Relaxed crystal structures

Sb2Se3 (Pnma), relaxed in rev-vdW-DF2:
{"group": "Pnma", "cell": {"a": 11.923, "b": 4.025, "c": 11.497}, "sites": [["Sb", "4c", 0.0237, 0.25, 0.3298], ["Sb", "4c", 0.3518, 0.25, 0.54], ["Se", "4c", 0.0546, 0.25, 0.8678], ["Se", "4c", 0.8713, 0.25, 0.5529], ["Se", "4c", 0.2139, 0.25, 0.1969]]}

Sb2Se3 (P-3m1), relaxed in r2SCAN+rVV10:
{"group": "P-3m1", "cell": {"a": 4.022, "c": 9.863}, "sites": [["Se", "1a", 0, 0, 0], ["Sb", "2d", "1/3", "2/3", 0.1907], ["Se", "2d", "1/3", "2/3", 0.6525]]}

Sb2Se3 (C2/m), relaxed in r2SCAN+rVV10:
{"group": "C2/m", "cell": {"a": 14.106, "b": 4, "c": 9.906, "beta": 96.71}, "sites": [["Sb", "4i", 0.6144, 0, 0.4525], ["Sb", "4i", 0.1954, 0, 0.1365], ["Se", "4i", 0.031, 0, 0.2915], ["Se", "4i", 0.776, 0, 0.3448], ["Se", "4i", 0.3752, 0, 0.0395]]}

InSbSe3 (C2/m), relaxed in r2SCAN+rVV10:
{"group": "C2/m", "cell": {"a": 14.18, "b": 4.014, "c": 9.464, "beta": 95.19}, "sites": [["Sb", "4i", 0.6176, 0, 0.4665], ["In", "4i", 0.1914, 0, 0.1246], ["Se", "4i", 0.0433, 0, 0.2934], ["Se", "4i", 0.7696, 0, 0.3359], ["Se", "4i", 0.3699, 0, 0.0447]]}

SbSe (P21/m), relaxed in r2SCAN+rVV10:
{"group": "P2_1/m", "cell": {"a": 5.935, "b": 4.123, "c": 9.561, "beta": 101.01}, "sites": [["Sb", "2e", 0.6235, 0.25, 0.8531], ["Sb", "2e", 0.9814, 0.25, 0.3918], ["Se", "2e", 0.5329, 0.25, 0.3509], ["Se", "2e", 0.2313, 0.25, 0.9311]]}

SbSe (Pbcm), relaxed in r2SCAN+rVV10:
{"group": "Pbcm", "cell": {"a": 5.895, "b": 18.97, "c": 4.121}, "sites": [["Sb", "4d", 0.17, 0.9273, 0.25], ["Sb", "4d", 0.3599, 0.1963, 0.25], ["Se", "4d", 0.9219, 0.1737, 0.25], ["Se", "4d", 0.7512, 0.9663, 0.25]]}

SbSe (Cmce), relaxed in r2SCAN+rVV10:
{"group": "Cmce", "cell": {"a": 4.138, "b": 11.236, "c": 19.158}, "sites": [["Sb", "8f", 0, 0.1101, 0.1975], ["Sb", "8f", 0, 0.1416, 0.9352], ["Se", "8f", 0, 0.1314, 0.4559], ["Se", "8f", 0, 0.1642, 0.6681]]}

Sb2Se3 (P21/m), relaxed in r2SCAN+rVV10:
{"group": "P2_1/m", "cell": {"a": 7.067, "b": 4.015, "c": 10.079, "beta": 91.37}, "sites": [["Sb", "2e", 0.7498, 0.25, 0.9732], ["Sb", "2e", 0.0919, 0.25, 0.3533], ["Se", "2e", 0.4217, 0.25, 0.1764], ["Se", "2e", 0.0753, 0.25, 0.8343], ["Se", "2e", 0.7536, 0.25, 0.488]]}
